Relaxed surfaces of TiInSeBr5 (P2/m)

Miller indices refer to the conventional cell with roughly a = 6.6 Å, b = 11.6 Å, c = 6.6 Å, beta = 108.0°. A slab's termination, or an adsorbate's site, needn't be the most stable one. Unless it was free, the lattice is the bulk crystal's, which may come from another functional.

A (001) slab (20 Br, 4 In, 4 Se and 4 Ti atoms), relaxed in r2SCAN+rVV10:
32
Lattice="6.5467 0 0 0 11.4985 0 0 0 24.098" pbc="T T F"
Br 2.268 5.749 7.349
Br 2.055 1.937 7.408
Br 5.455 3.6 7.439
Br 5.455 7.899 7.439
Br 2.055 9.562 7.408
Se 5.624 0 7.451
Ti 0.003 1.647 8.927
In 3.274 3.828 8.926
In 3.274 7.671 8.926
Ti 0.003 9.851 8.927
Se 0.929 0 10.408
Br 4.489 1.927 10.433
Br 1.09 3.604 10.41
Br 1.09 7.895 10.41
Br 4.489 9.572 10.433
Br 4.275 5.749 10.511
Br 0.212 5.749 13.587
Se 3.557 0 13.69
Br 6.544 1.927 13.665
Br 3.397 3.604 13.687
Br 3.397 7.895 13.687
Br 6.544 9.572 13.665
Ti 4.484 1.647 15.171
In 1.212 3.828 15.172
In 1.212 7.671 15.172
Ti 4.484 9.851 15.171
Se 5.409 0 16.647
Br 2.432 1.937 16.69
Br 5.578 3.6 16.659
Br 2.219 5.749 16.749
Br 5.578 7.899 16.659
Br 2.432 9.562 16.69

A (001) slab with H added as an adsorbate (20 Br, 1 H, 4 In, 4 Se and 4 Ti atoms, net moment 1 μB), relaxed in r2SCAN+rVV10 with the first 16 atoms held:
33
Lattice="6.5467 0 0 0 11.4985 0 0 0 24.098" pbc="T T F"
Br 2.268 5.749 6.099
Se 5.624 0 6.201
Br 2.055 1.937 6.158
Br 5.455 3.6 6.189
Br 5.455 7.899 6.189
Br 2.055 9.562 6.158
Ti 0.003 1.647 7.677
In 3.274 3.828 7.676
In 3.274 7.671 7.676
Ti 0.003 9.851 7.677
Se 0.929 0 9.158
Br 4.489 1.927 9.183
Br 1.09 3.604 9.16
Br 1.09 7.895 9.16
Br 4.489 9.572 9.183
Br 4.275 5.749 9.261
Br 0.981 5.73 12.268
Br 0.927 1.911 12.542
Br 0.923 9.55 12.542
Br 4.224 3.639 12.591
Br 4.218 7.827 12.59
Se 4.407 11.482 12.569
H 6.211 5.711 12.86
Ti 5.449 1.514 14.093
Ti 5.445 9.947 14.091
In 2.197 3.57 14.231
In 2.193 7.894 14.233
Br 6.482 3.685 15.486
Br 6.478 7.776 15.486
Br 3.09 5.732 15.561
Se 6.489 11.479 15.607
Br 3.444 1.852 15.746
Br 3.441 9.611 15.747
